Relaxed structures: Re3Lu on amorphous HfO2

The learned potential PET-MAD made the oxide and the electrode by melting and quenching. DFT then relaxed the atoms toward forces of 0.1 eV/Å.

A periodic stack of oxide and electrode (Hf42Lu17O84Re49), relaxed in r2SCAN:
192
Lattice="10.5 0 0 0 10.5 0 0 0 26.785" pbc="T T T"
Hf 3.628 5.606 0.021
O 8.641 3.153 0.21
Hf 5.252 0.182 0.376
O 1.085 2.105 0.919
O 6.744 9.235 0.941
Hf 6.67 7.146 1.033
O 0.004 7.734 1.183
O 5.584 5.353 1.401
O 8.841 0.829 1.53
O 3.206 4.225 1.579
O 0.419 4.559 1.677
O 3.105 6.769 1.65
O 1.581 9.825 1.777
O 4.383 9.488 1.924
Hf 10.066 9.646 1.887
O 5.762 1.094 2.242
O 8.32 6.529 2.244
Hf 1.797 3.176 2.536
Hf 10.285 6.222 2.524
Hf 2.838 8.579 2.752
Hf 4.121 5.391 3.019
O 6.194 7.577 2.954
Hf 6.419 9.624 3.105
O 8.579 8.906 3.172
Hf 8.868 1.848 3.324
O 2.723 1.619 3.535
O 1.067 7.382 3.633
O 10.265 0.238 3.672
O 5.168 3.737 3.723
Hf 4.718 1.669 3.806
O 0.208 2.879 3.796
O 7.605 0.589 4.122
O 7.87 3.382 4.08
O 2.615 4.44 4.094
O 3.912 7.105 4.138
Hf 7.881 7.098 4.231
O 9.383 5.598 4.269
O 4.984 10.312 4.492
O 2.223 9.494 4.559
Hf 1.246 0.827 4.966
O 6.982 8.807 5.128
O 6.45 6.009 5.255
Hf 8.919 9.866 5.29
Hf 6.282 3.92 5.424
Hf 9.686 3.932 5.411
O 9.485 7.903 5.464
Hf 1.111 8.027 5.569
O 9.656 1.745 5.656
O 5.569 2.007 5.689
O 0.805 5.032 6.001
Hf 4.641 7.058 6.019
Hf 2.543 4.122 6.209
O 0.407 9.918 6.201
O 2.193 2.128 6.259
Hf 5.917 10.444 6.441
O 4.456 4.874 6.458
O 2.677 7.213 6.549
O 7.962 3.896 6.552
O 7.864 0.052 6.83
O 4.865 8.796 6.931
Lu 8.489 1.962 7.672
Re 0.409 4.632 8.076
Lu 8.127 5.397 8.181
Lu 1.707 1.893 8.482
Lu 4.585 4.971 8.797
Lu 3.972 8.453 8.944
Re 5.876 0.956 9.304
Re -0.001 6.296 9.915
Re 6.848 3.227 9.954
Re 9.758 3.385 9.994
Re 1.979 4.4 9.963
Re 6.347 6.835 10.031
Re 8.529 8.062 10.046
Re 3.642 0.448 10.181
Re 8.285 1.043 10.448
Lu 0.488 9.527 10.359
Re 4.053 2.927 10.629
Re 6.27 9.381 10.762
Re 8.299 5.48 11.13
Re 1.76 7.082 11.619
Lu 1.751 1.833 11.752
Re 5.754 4.542 11.812
Re 4.607 7.127 11.85
Re 3.331 9.267 11.953
Re 3.163 5.051 12.139
Re 8.311 9.565 12.224
Lu 5.864 1.341 12.319
Re 9.726 7.307 12.28
Re 8.112 3.247 12.358
Re 9.656 1.202 12.62
Lu 0.377 4.4 12.64
Re 6.995 7.124 12.741
Re 0.956 9.236 13.321
Re 4.017 3.138 13.617
Re 3.221 0.509 13.766
Re 8.528 5.406 14.01
Re 5.115 5.774 14.099
Lu 5.987 9.335 14.273
Re 6.47 3.436 14.397
Re 0.662 6.836 14.395
Re 0.741 0.977 14.592
Re 8.69 8.067 14.579
Re 9.073 2.67 14.695
Re 2.605 4.987 14.764
Re 8.917 0.012 14.978
Lu 3.419 7.795 15.176
Re 4.943 1.518 15.47
Re 2.408 2.558 15.7
Re 0.094 4.351 15.689
Re 6.75 6.675 15.749
Re 0.498 8.999 15.883
Re 2.77 10.374 16.149
Re 7.267 1.427 16.368
Re 7.837 4.404 16.461
Re 9.521 6.563 16.452
Lu 4.758 4.285 16.752
Re 1.553 6.311 17.008
Re 5.117 9.961 16.956
Lu 10.137 1.731 17.4
Lu 8.304 9.033 17.436
Re 1.732 3.83 17.658
Re 2.057 8.631 17.756
Re 7.328 2.961 18.238
Lu 3.29 1.355 18.521
Lu 9.681 4.844 18.651
Lu 4.932 7.661 18.669
Hf 6.455 0.192 19.239
O 8.515 10.136 19.499
O 5.173 1.768 19.649
O 6.002 8.932 20.186
Hf 1.342 3.287 20.644
O 0.012 4.972 20.639
O 4.761 6.687 20.642
O 7.612 6.473 20.694
Hf 9.907 10.314 20.94
O 2.707 1.55 20.985
O 3.236 3.967 20.963
O 10.408 1.798 21.209
Hf 4.654 2.327 21.435
O 1.303 9.666 21.361
Hf 9.143 5.943 21.745
Hf 6.301 7.622 21.691
O 9.688 8.2 21.731
O 5.582 4.173 21.926
O 6.664 1.702 21.989
Hf 3.999 5.504 22.067
O 4.547 0.412 22.419
O 8.701 4.01 22.441
O 2.155 6.219 22.443
Hf 1.129 7.948 22.51
Hf 2.619 0.224 22.576
O 6.976 9.285 22.735
O 1.067 3.416 22.823
O 9.437 0.185 22.857
Hf 6.932 3.408 23.144
O 2.878 8.825 23.202
Hf 9.885 2.314 23.279
O 7.884 6.83 23.322
O 4.941 7.073 23.276
O 10.399 6.288 23.411
Hf 6.362 0.451 23.706
O 3.417 4.327 23.758
Hf 8.772 8.822 23.77
O 5.244 2.292 23.991
Hf 1.423 4.995 24.081
O 0.386 8.791 24.134
O 8.003 1.954 24.213
O 2.313 1.161 24.352
O 9.958 4.028 24.659
O 7.089 4.441 24.849
Hf 4.008 8.164 24.814
Hf 8.757 5.798 24.943
O 7.832 10.111 25.035
Hf 3.645 2.747 25.065
O 5.092 9.873 25.148
O 2.494 6.645 25.334
O 10.432 1.705 25.388
O 9.062 7.743 25.486
O 2.053 3.944 25.83
O 0.148 5.796 26.043
Hf 0.594 7.858 26.018
O 2.341 9.133 25.975
Hf 8.59 1.064 26.237
O 4.767 3.977 26.196
Hf 1.608 0.513 26.323
O 4.985 7.109 26.323
O 6.552 1.653 26.533
Hf 0.107 3.639 26.604
O 10.26 9.976 26.621
O 3.558 1.265 26.665
O 7.713 5.783 26.712
Hf 6.718 3.979 26.766

A periodic stack of oxide and electrode (Hf42Lu17O84Re49), relaxed in r2SCAN:
192
Lattice="10.5 0 0 0 10.5 0 0 0 25.8992" pbc="T T T"
O 0.453 0.603 0.059
O 6.405 8.713 0.246
Hf 5.165 2.891 0.332
Hf 7.342 10.465 0.327
O 4.352 0.893 0.41
O 9.096 7.835 0.466
O 6.848 1.8 0.857
O 0.773 5.507 1.074
Hf 2.2 7.189 1.093
O 3.532 8.762 1.05
O 8.871 10.235 1.637
O 3.696 2.946 1.677
O 2.103 0.567 1.848
O 6.668 6.599 1.814
O 9.156 2.928 1.856
O 3.845 6.302 1.924
Hf 5.221 8.059 1.92
Hf 0.048 1.05 1.991
O 5.915 3.938 1.993
O 1.122 8.205 2.434
O 5.889 9.924 2.403
Hf 4.066 0.92 2.492
Hf 9.591 8.29 2.488
Hf 10.273 4.512 2.612
O 9.125 6.264 2.693
O 0.782 2.661 2.929
Hf 7.342 2.743 2.88
Hf 4.012 4.521 2.939
O 2.063 4.809 3.521
O 5.873 1.498 3.675
O 7.963 8.409 3.67
O 10.488 10.232 3.653
Hf 7.301 6.279 3.782
O 3.442 9.98 3.819
O 5.521 7.538 3.942
O 7.924 4.312 3.968
O 3.432 2.214 4.096
O 8.415 1.338 4.174
Hf 7.024 10.247 4.247
Hf 1.599 9.19 4.519
O 5.067 4.666 4.56
O 10.439 4.658 4.644
O 0.086 7.584 4.648
Hf 1.594 2.941 4.712
O 2.77 7.457 4.668
O 1.627 0.927 5.317
Hf 1.397 6.017 5.355
Hf 3.817 0.684 5.543
O 5.498 9.912 5.521
Hf 9.888 0.686 5.616
Hf 4.459 8.022 5.617
O 7.984 6.444 5.702
O 8.363 9.861 5.845
O 10.375 2.649 6.042
O 2.492 4.181 6.051
Hf 9.031 4.392 6.246
Hf 9.313 7.992 6.297
O 0.385 9.448 6.285
O 3.046 9.456 6.372
O 5.014 6.378 6.528
Hf 4.732 4.233 6.559
O 6.852 4.005 6.698
O 4.282 2.166 6.793
O 2.126 6.835 7.176
Lu 6.853 6.3 7.721
Re 0.124 6.067 7.829
Lu 1.265 3.32 7.979
Lu 1.627 8.802 8.104
Re 7.049 3.336 8.619
Re 3.028 5.638 8.647
Lu 4.347 1.63 8.889
Re 9.461 2.046 9.198
Re 7.196 8.75 9.253
Re 8.939 4.671 9.419
Re 9.33 7.442 9.527
Re 4.785 7.643 9.619
Re 7.312 0.877 9.664
Re 5.138 4.746 9.713
Re 10.01 9.862 10.005
Re 1.301 1.236 10.149
Re 1.057 5.548 10.156
Re 3.091 3.501 10.795
Re 7.017 6.505 10.784
Re 3.014 9.16 10.76
Re 5.424 10.085 10.786
Re 0.139 3.393 10.996
Re 3.316 6.367 11.208
Re 5.848 2.35 11.396
Re 0.831 7.762 11.407
Re 3.453 1.054 11.68
Re 7.717 4.033 11.7
Lu 8.871 1.232 11.871
Re 9.446 6.02 11.909
Re 5.154 7.875 12.146
Lu 7.968 8.939 12.122
Re 5.335 4.995 12.313
Re 0.931 10.22 12.259
Re 1.423 2.122 12.926
Lu 1.651 5.09 13.022
Re 5.663 0.378 13.222
Re 7.427 6.441 13.425
Re 2.644 7.962 13.444
Re 9.544 3.433 13.463
Re 3.321 10.337 13.913
Lu 4.174 2.946 14.07
Re 7.365 1.949 14.169
Re 4.282 6.138 14.223
Lu 10.122 8.06 14.196
Re 10.158 0.834 14.382
Re 7.036 4.352 14.56
Lu 5.697 8.492 14.96
Re 8.002 10.254 15.008
Re 9.947 5.255 15.097
Re 1.132 3.331 15.336
Re 1.834 0.894 15.659
Re 1.716 6.402 15.656
Re 2.157 8.857 15.923
Re 5.896 5.785 16.179
Re 3.44 4.738 16.294
Re 10.337 9.59 16.436
Lu 5.035 0.794 16.459
Lu 9.104 2.592 16.634
Re 8.325 5.627 16.951
Re 10.358 7.226 17.133
Re 2.635 2.563 17.319
Lu 7.683 8.438 17.567
Lu 3.986 7.294 17.713
O 5.838 1.587 18.348
Lu 5.539 3.88 18.28
Lu 1.025 4.824 18.271
Lu 1.867 10.25 18.529
O 9.19 1.868 18.745
O 1.859 2.015 19.334
O 7.2 9.715 19.271
Hf 7.443 1.273 19.576
Hf 3.944 1.651 19.634
Hf 8.321 5.179 19.56
O 3.917 10.15 19.731
O 4.34 7.624 19.86
O 7.123 3.5 20.046
O 4.843 4.987 20.059
O 10.172 4.152 20.154
O 1.946 5.405 20.217
O 7.192 6.73 20.244
Hf 5.584 9.2 20.35
O 0.514 10.396 20.269
Hf 0.029 1.942 20.37
O 9.695 7.035 20.847
Hf 3.583 6.207 21.035
O 6.171 0.663 21.189
O 8.754 1.224 21.264
Hf 5.375 3.504 21.339
Hf 0.116 8.83 21.386
O 3.678 2.242 21.619
Hf 0.386 5.56 21.569
O 1.703 7.487 21.717
Hf 7.833 7.064 22.062
O 6.133 8.475 22.174
O 0.784 2.154 22.269
O 3.874 4.586 22.385
O 8.896 5.171 22.366
O 8.88 8.894 22.381
O 6.402 5.489 22.84
Hf 7.45 0.956 22.866
O 6.456 2.712 22.973
O 3.998 7.077 22.972
Hf 2.574 2.944 23.145
O 1.394 4.711 23.067
O 0.709 9.508 23.239
Hf 7.813 4.138 23.736
O 0.128 6.893 23.747
Hf 2.183 7.855 23.733
O 8.778 2.362 23.752
Hf 4.709 5.364 24.095
Hf 5.473 8.619 24.122
O 2.261 1.26 24.25
Hf 0.084 1.436 24.163
O 7.763 7.607 24.17
O 3.579 9.271 24.287
O 6.307 10.489 24.26
Hf 9.664 8.591 24.49
O 8.811 10.493 24.61
O 3.897 3.564 24.723
O 0.589 3.204 24.934
Hf 0.5 5.16 24.968
O 2.469 6.251 25.056
O 6.351 4.492 25.238
O 8.902 5.165 25.207
O 5.385 6.865 25.227
O 1.295 8.562 25.544
Hf 2.522 10.441 25.804
Hf 7.43 6.53 25.877

A periodic stack of oxide and electrode (Hf42Lu17O84Re49), relaxed in r2SCAN:
192
Lattice="10.5 0 0 0 10.5 0 0 0 26.1093" pbc="T T T"
Hf 0.824 4.263 0.044
Hf 2.717 10.201 0.004
Hf 4.389 3.366 0.086
O 1.193 1.027 0.19
O 6.529 0.911 0.454
O 1.968 5.98 0.637
O 9.829 5.731 0.784
O 9.349 8.345 0.881
Hf 5.836 9.591 1.016
O 7.279 5.559 1.22
O 4.493 5.989 1.245
O 2.728 3.594 1.314
Hf 0.68 7.52 1.318
O 8.262 2.51 1.413
Hf 10.225 1.372 1.531
O 6.994 7.975 1.452
O 1.745 9.295 1.587
O 3.912 0.194 1.675
O 5.162 2.782 1.822
O 0.045 3.419 1.782
Hf 8.719 4.455 2.077
Hf 6 6.572 2.645
O 4.838 8.428 2.596
Hf 6.751 1.683 2.657
Hf 2.972 5.333 2.715
Hf 8.566 8.762 2.749
O 7.008 10.207 2.698
O 1.403 1.411 2.789
Hf 3.455 1.981 2.949
O 9.762 0.018 2.974
O 2.23 7.249 2.957
O 10.234 7.626 3.127
Hf 3.063 9.121 3.104
O 6.79 4.872 3.672
O 9.383 4.968 3.826
O 3.604 3.739 3.854
O 7.576 7.378 3.893
O 7.932 2.436 3.999
O 1.389 5.204 4.044
O 4.479 6.051 3.956
O 5.257 1.763 4.058
O 3.221 0.294 4.287
Hf 0.888 0.576 4.559
O 1.392 9.108 4.597
Hf 0.139 3.685 4.949
Hf 5.276 4.252 4.947
Hf 0.952 7.106 4.865
O 1.792 2.353 5.141
Hf 8.071 5.788 5.232
O 9.919 1.634 5.402
Hf 4.915 0.367 5.615
O 6.93 0.291 5.815
O 9.65 6.933 5.864
O 4.967 8.835 5.955
Hf 7.958 2.014 6.07
O 6.277 5.989 6.129
O 8.975 4.028 6.186
O 6.469 3.363 6.256
O 2.443 7.138 6.265
O 4.176 1.994 6.472
O 0.956 4.399 6.539
O 4.114 4.806 6.581
Hf 4.419 7.011 6.651
Hf 2.707 3.325 6.802
Lu 6.423 9.417 7.687
Lu 9.649 7.349 8.061
Lu 10.156 3.779 8.233
Lu 5.837 4.332 8.257
Re 4.725 1.317 8.405
Re 1.997 7.487 8.405
Re 1.763 1.333 8.873
Re 7.158 1.45 9.098
Re 3.49 9.941 9.322
Re 4.601 7.51 9.437
Re 0.69 9.354 9.447
Re 2.626 3.557 9.482
Re 9.823 1.185 9.671
Re 8.467 9.595 9.81
Re 1.172 5.773 9.884
Re 7.117 7.452 10.041
Re 8.785 5.565 10.096
Re 7.83 3.302 10.591
Re 5.826 9.932 10.725
Re 3.703 5.511 10.808
Re 2.338 8.119 11.024
Re 6.152 5.232 11.111
Lu 4.887 2.384 11.25
Re 10.209 7.622 11.172
Re 1.655 0.729 11.255
Re 7.754 0.882 11.695
Re 1.829 3.629 11.836
Re 10.118 2.441 11.992
Re 9.94 10.025 11.992
Re 3.767 10.164 12.109
Re 9.879 5.003 12.191
Re 7.67 8.586 12.313
Re 1.732 6.184 12.668
Lu 4.804 7.455 12.71
Re 7.665 6.092 12.991
Re 1.815 9.193 13.386
Re 6.078 10.292 13.408
Re 2.495 1.739 13.496
Lu 7.665 3.045 13.815
Re 0.212 0.922 13.987
Lu 3.957 4.478 13.965
Lu 10.009 7.702 14.116
Re 8.443 10.44 14.417
Lu 0.617 4.024 14.614
Re 4.68 1.377 14.67
Re 6.83 8.091 14.801
Re 3.753 9.337 14.913
Re 2.248 6.902 15.043
Re 6.483 5.346 15.253
Re 4.644 7.138 15.734
Re 8.757 6.236 15.894
Re 2.757 2.296 16.07
Re 5.701 3.083 16.149
Re 7.515 1.367 16.265
Re 9.926 1.759 16.335
Lu 1.14 10.054 16.436
Re 8.425 9.008 16.494
Re 0.629 5.798 16.75
Lu 5.341 10.102 17.127
Lu 8.53 3.969 17.429
Re 1.035 3.284 17.517
Lu 3.692 4.756 17.452
Lu 6.758 7.035 17.743
Re 10.298 7.825 17.793
Lu 2.822 7.87 18.017
Lu 8.725 0.121 18.881
O 4.241 9.355 18.935
O 8.933 4.693 19.51
Hf 0.43 5.546 19.52
O 1.18 3.543 19.632
O 3.964 4.95 19.72
O 6.603 6.659 19.821
O 2.175 6.993 19.991
O 0.606 0.305 20.062
O 6.342 3.164 20.366
Hf 0.569 8.786 20.352
O 8.703 1.734 20.57
Hf 0.149 2.092 20.561
O 9.078 9.177 20.611
Hf 7.401 4.964 20.728
O 6.555 10.411 20.749
Hf 4.43 9.967 20.805
O 4.237 1.408 20.92
Hf 7.336 8.297 20.929
Hf 4.447 3.462 20.996
Hf 3.834 6.526 21.136
O 2.568 9.263 21.522
O 5.214 8.117 21.591
Hf 7.062 1.738 21.725
O 0.052 5.045 21.709
O 8.109 6.58 21.836
O 5.38 5.202 21.94
O 2.91 2.932 22.27
O 2.735 5.536 22.3
O 0.418 7.719 22.287
O 0.36 2.341 22.546
O 7.696 3.903 22.471
O 5.47 2.687 22.912
Hf 1.451 4.192 22.916
O 7.328 8.9 22.878
Hf 9.626 6.262 23.144
O 4.843 10.332 23.059
Hf 1.736 8.79 23.34
Hf 3.852 1.515 23.371
O 10.48 10.114 23.531
O 7.849 1.133 23.609
O 3.579 7.659 23.62
Hf 6.319 4.781 23.793
Hf 5.507 8.557 23.785
O 2.304 0.225 24.069
Hf 8.633 9.671 24.225
Hf 0.388 1.448 24.41
O 0.567 5.364 24.362
O 8.124 5.531 24.464
O 9.303 7.783 24.494
O 1.741 3.078 24.71
O 5.873 6.705 24.74
O 4.046 4.862 24.834
O 4.008 1.61 25.383
O 9.734 2.93 25.36
O 6.349 3.494 25.365
O 1.827 8.317 25.412
O 6.98 9.035 25.355
Hf 7.779 2.051 25.481
Hf 3.661 6.705 25.533
O 9.235 0.498 25.788
O 4.402 8.865 25.777
Hf 7.998 6.99 25.952

A periodic stack of oxide and electrode (Hf42Lu17O84Re49), relaxed in r2SCAN:
192
Lattice="10.5 0 0 0 10.5 0 0 0 27.0045" pbc="T T T"
O 8.751 0.816 0.24
O 9.208 8.494 0.171
O 4.832 0.146 0.431
O 1.193 1.241 0.447
Hf 3.215 1.433 0.534
Hf 7.68 6.998 0.63
O 9.471 5.855 0.695
O 9.11 3.113 0.787
O 1.825 5.78 0.932
O 6.047 2.592 0.998
O 3.831 8.148 0.969
O 4.409 5.249 1.291
O 7.094 5.056 1.43
O 7.274 9.698 1.421
Hf 7.488 1.495 1.723
O 0.802 9.413 1.758
O 3.271 2.966 1.949
Hf 5.256 9.248 1.859
O 6.159 7.348 1.997
Hf 9.07 4.48 2.174
Hf 9.282 9.239 2.193
Hf 2.551 4.726 2.507
O 3.133 0.509 2.619
O 8.695 7.401 2.674
O 8.962 0.527 2.986
Hf 5.733 5.529 2.977
O 5.843 0.751 3.068
O 8.083 2.893 3.081
O 0.512 4.195 3.101
Hf 1.688 9.944 3.58
Hf 4.243 2.136 3.656
O 3.657 6.031 3.662
O 7.835 5.229 3.832
O 4.687 8.986 3.776
O 5.616 3.638 3.979
O 10.311 9.117 4.151
O 2.775 3.437 4.368
O 0.913 1.013 4.532
Hf 7.942 7.197 4.519
O 5.97 6.732 4.709
O 7.628 9.209 4.674
Hf 0.875 3.083 4.853
Hf 5.882 10.247 4.935
Hf 9.203 0.436 4.989
Hf 7.52 3.263 4.962
Hf 4.065 7.506 5.098
O 2.223 8.588 5.055
O 9.452 2.477 5.337
O 4.419 1.172 5.41
O 7.265 1.239 5.414
O 9.419 6.896 5.81
Hf 0.435 8.175 6.223
O 8.04 4.57 6.425
O 4.978 9.076 6.375
O 1.252 6.235 6.566
O 9.702 9.848 6.574
Hf 10.063 5.023 6.665
O 4.018 6.527 6.857
O 1.103 3.612 6.998
Lu 4.67 0.994 7.699
Hf 2.716 5.184 7.675
Lu 6.683 5.102 8.011
O 0.063 8.155 8.208
Lu 4.696 8.085 8.324
Lu 8.555 9.335 8.401
Lu 0.819 2.52 9.103
Re 7.602 1.892 9.385
Re 5.374 3.042 9.508
Lu 9.966 6.274 9.586
Lu 1.102 9.287 9.835
Re 6.894 7.316 10.12
Re 6.252 10.485 10.118
Re 2.442 6.018 10.191
Re 3.304 0.787 10.292
Re 4.813 5.452 10.338
Re 7.369 4.509 10.799
Re 9.23 0.514 10.867
Re 3.189 3.224 10.904
Re 8.857 8.332 11.198
Re 9.445 3.258 11.331
Lu 4.291 8.364 11.474
Re 1.109 4.445 11.704
Re 7.15 1.825 11.848
Re 0.926 1.586 11.988
Re 1.116 7.308 11.962
Re 4.809 0.919 12.203
Re 5.363 3.64 12.297
Re 6.572 6.39 12.373
Re 2.321 10.165 12.494
Re 9.307 6.166 12.678
Re 3.577 5.834 12.754
Re 10.296 9.646 12.862
Lu 7.074 9.437 13.029
Re 8 4.069 13.435
Re 9.07 1.276 13.571
Re 0.084 3.296 13.934
Lu 3.046 2.784 14.012
Re 1.239 5.585 14.015
Re 2.38 8.039 14.109
Re 4.231 10.02 14.298
Re 5.006 7.433 14.365
Re 5.582 4.769 14.524
Re 10.162 7.804 14.536
Lu 6.287 1.752 14.831
Re 7.484 6.745 14.897
Re 8.718 9.919 15.448
Lu 1.14 0.214 15.514
Re 9.498 5.231 15.451
Re 3.311 5.486 15.479
Re 9.262 2.463 16.005
Re 6.43 9.144 16.042
Re 7.353 4.155 16.277
Re 1.259 3.987 16.41
Re 3.619 8.306 16.405
Re 1.114 6.865 16.519
Re 4.284 3.489 16.653
Re 5.692 6.415 16.749
Re 4.477 0.119 16.846
Re 9.149 7.628 16.761
Re 2.744 1.732 17.601
Lu 7.603 1.042 17.798
Re 3.488 6.241 17.798
Re 0.398 2.286 17.966
Lu 9.353 4.657 18.372
Lu 2.169 9.186 18.737
Lu 5.855 4.354 18.933
Lu 5.507 8.433 18.868
O 8.583 1.238 19.692
O 7.84 4.213 19.923
Hf 3.734 2.005 20.118
O 5.763 2.47 20.211
O 3.646 8.244 20.23
O 0.608 9.183 20.242
Hf 10.475 0.708 20.612
O 3.261 4.012 20.591
O 1.606 5.987 20.567
O 5.719 5.76 20.714
Hf 3.666 6.021 20.695
O 6.125 9.034 20.95
Hf 1.185 3.936 20.961
Hf 0.104 7.321 21.001
Hf 7.649 2.41 21.063
O 8.567 7.468 21.11
O 1.855 1.943 21.23
O 9.834 5.185 21.448
Hf 7.614 5.658 21.441
O 3.915 0.438 21.454
O 8.894 10.146 21.7
O 9.651 2.281 21.891
Hf 4.337 9.035 21.993
Hf 7.538 8.789 22.345
O 0.645 0.254 22.645
O 7.708 4.014 22.57
O 3.696 7.002 22.591
O 7.116 1.366 22.743
O 0.639 7.521 22.824
O 1.178 4.025 23.001
Hf 2.509 0.977 23.069
O 7.08 6.761 23.111
O 2.754 9.38 23.325
O 3.941 2.935 23.402
Hf 9.647 4.086 23.368
Hf 9.408 0.653 23.453
O 5.684 8.839 23.605
Hf 2.245 7.524 23.946
Hf 5.762 1.987 24.077
O 8.348 9.474 24.117
O 4.252 0.634 24.231
O 1.678 1.903 24.643
O 9.334 2.441 24.554
O 9.696 5.551 24.66
Hf 5.899 6.916 24.744
Hf 2.618 3.653 24.753
O 2.218 5.721 25.078
O 6.504 3.338 25.217
O 4.004 7.822 25.282
O 10.184 0.076 25.422
O 6.472 0.509 25.416
Hf 4.715 9.765 25.543
O 4.677 5.465 25.622
O 1.258 7.8 25.922
O 7.084 5.921 26.067
Hf 8.005 9.868 26.073
O 0.84 3.86 26.174
Hf 0.349 5.81 26.216
O 6.502 8.364 26.199
O 2.759 10.192 26.216
O 3.788 2.926 26.296
Hf 10.238 2.152 26.386
Hf 0.952 9.652 26.703
Hf 5.858 4.196 26.824
Hf 3.418 6.551 26.913

A periodic stack of oxide and electrode (Hf42Lu17O84Re49), relaxed in r2SCAN:
192
Lattice="10.5 0 0 0 10.5 0 0 0 26.747" pbc="T T T"
Hf 5.914 3.626 0.053
Hf 2.123 4.431 0.071
Hf 4.523 9.698 0.113
Hf 1.246 0.857 0.594
O 7.792 4.786 0.75
Hf 10.386 8.026 0.796
Hf 7.719 0.677 0.933
O 9.682 1.629 0.889
O 5.749 1.78 1.026
O 1.044 9.544 1.452
O 6.145 9.865 1.471
O 8.799 9.349 1.568
O 10.494 4.093 1.673
O 1.448 7.052 1.736
O 6.867 6.927 1.786
O 3.762 8.893 1.808
O 5.434 4.231 1.934
O 2.47 4.691 1.965
O 1.201 1.68 2.419
O 9.625 6.806 2.358
Hf 7.145 5.039 2.75
O 8.011 1.651 2.814
O 3.646 0.825 2.943
Hf 5.041 2.382 2.904
Hf 9.887 2.525 2.925
Hf 0.969 5.476 3.021
Hf 8.141 8.077 3.036
Hf 2.16 8.533 3.049
Hf 5.109 9.729 3.275
O 8.816 4.224 3.561
O 5.883 0.955 4.051
O 6.629 8.822 4.128
Hf 2.097 1.504 4.179
O 6.359 3.557 4.186
O 2.053 6.786 4.234
O 0.925 3.404 4.284
O 7.438 6.329 4.261
O 3.744 8.705 4.349
O 1.301 9.982 4.283
O 3.699 2.891 4.42
O 9.832 1.388 4.744
O 9.155 8.422 4.765
Hf 7.614 1.671 4.986
Hf 8.454 5.146 5.561
O 10.394 5.326 5.643
O 4.793 5.604 5.65
Hf 10.095 9.92 5.694
Hf 4.932 3.656 5.775
Hf 3.655 7.192 5.774
O 7.958 10.437 5.821
O 8.634 3.217 6.06
O 1.644 1.566 6.169
Hf 7.352 8.395 6.213
Hf 0.17 3.067 6.338
O 5.332 8.245 6.308
O 6.256 2.254 6.495
O 0.501 8.323 6.778
O 7.921 6.439 6.987
O 2.452 6.174 7.064
O 3.829 3.237 7.346
Hf 0.508 6.335 7.348
Lu 3.055 1.297 7.794
Re 4.989 9.136 8.065
Re 9.606 8.78 8.279
Lu 6.654 1.434 8.45
Lu 3.121 4.806 8.577
Re 9.568 0.575 9.144
Re 10.476 3.975 9.082
Re 7.267 9.133 9.115
Lu 7.833 6.187 9.351
Lu 1.898 9.334 9.607
Re 1.215 1.996 9.825
Re 4.803 7.551 9.82
Re 0.1 6.517 10.24
Re 8.721 2.619 10.429
Re 4.907 10.197 10.43
Re 3.66 1.891 10.687
Re 2.506 6.702 10.737
Re 9.321 8.761 10.77
Re 1.995 4.111 11.144
Re 7.575 0.23 11.157
Re 6.113 2.319 11.283
Re 10.378 0.637 11.666
Re 10.076 4.379 11.741
Re 6.643 8.247 11.674
Lu 4.938 5.302 11.804
Re 3.722 8.36 12.076
Re 7.568 4.265 12.203
Re 0.891 8.508 12.3
Re 2.371 0.355 12.382
Re 8.942 6.819 12.515
Re 3.374 2.939 12.966
Re 8.792 9.551 13.273
Lu 5.27 10.444 13.284
Re 0.937 2.645 13.475
Lu 1.895 5.728 13.495
Re 5.802 2.793 13.735
Lu 8.608 2.078 13.788
Re 4.677 7.135 14.123
Re 0.527 0.2 14.322
Re 9.645 5.032 14.299
Re 7.073 7.798 14.268
Re 2.531 8.944 14.386
Re 6.912 5.203 14.468
Re 10.433 7.645 14.549
Re 4.279 4.633 14.908
Re 6.664 0.68 15.55
Lu 3.205 1.468 15.598
Re 8.636 9.55 15.788
Re 0.491 2.968 15.96
Re 2.663 6.76 15.961
Re 6.076 3.142 16.219
Re 8.335 6.969 16.301
Re 8.536 4.199 16.422
Lu 5.09 8.822 16.436
Re 0.446 5.562 16.499
Re 0.123 0.488 16.842
Re 2.777 4.294 16.783
Re 2.101 9.409 16.763
Re 8.326 1.737 16.929
Re 0.068 8.04 17.197
Lu 5.884 5.532 17.554
Lu 5.626 1.478 18.327
Lu 8.443 9.433 18.738
Lu 2.051 6.746 18.847
Lu 8.998 5.921 18.951
Lu 10.098 2.43 19.069
O 6.995 4.993 19.274
Hf 1.328 10.065 19.277
O 1.385 1.464 20.056
O 9.352 4.195 20.328
O 5.856 2.312 20.351
O 8.436 7.586 20.361
O 0.603 6.114 20.462
O 6.977 10.055 20.5
O 4.939 7.534 20.624
O 1.838 8.377 20.588
O 10.015 9.796 20.616
O 8.577 1.875 20.67
Hf 7.374 3.672 20.745
O 3.629 0.108 20.878
Hf 10.316 7.812 21.317
Hf 3.647 8.632 21.538
Hf 5.474 0.727 21.57
O 2.401 3.994 21.601
Hf 6.748 7.652 21.581
Hf 8.621 0.226 21.745
Hf 0.26 4.579 21.733
Hf 2.342 1.824 21.793
O 6.91 5.61 21.766
O 0.493 2.577 22.387
O 5.345 9.309 22.542
O 8.068 8.874 22.748
O 4.263 1.847 22.774
O 7.495 3.386 22.843
O 6.894 0.728 23.037
O 1.876 0.327 23.204
O 0.318 8.142 23.239
O 3.112 7.81 23.296
O 4.614 5.392 23.379
O 9.361 0.832 23.524
Hf 2.812 4.633 23.456
O 0.994 5.385 23.511
Hf 6.639 5.053 23.663
O 6.287 7.28 23.702
O 2.43 2.805 24.14
Hf 6.68 9.382 24.24
Hf 0.532 1.741 24.287
Hf 7.809 1.955 24.432
Hf 1.682 9.045 24.457
Hf 10.057 6.501 24.555
O 5.861 2.934 24.773
O 9.532 3.007 24.761
Hf 4.377 6.995 24.84
Hf 4.125 1.841 24.902
O 8.206 5.501 24.896
O 5.103 0.091 25.002
O 2.948 5.663 25.401
O 0.673 0.065 25.518
O 7.66 0.116 25.622
O 0.793 7.777 25.706
O 3.316 8.547 25.691
O 5.722 5.53 25.782
O 5.864 8.215 25.963
O 0.213 5.228 26.086
O 8.87 7.64 26.073
O 1.084 2.704 26.31
O 7.695 2.557 26.444
O 3.878 3.34 26.399
O 3.159 0.734 26.552
Hf 7.234 6.682 26.579
Hf 9.501 3.676 26.695
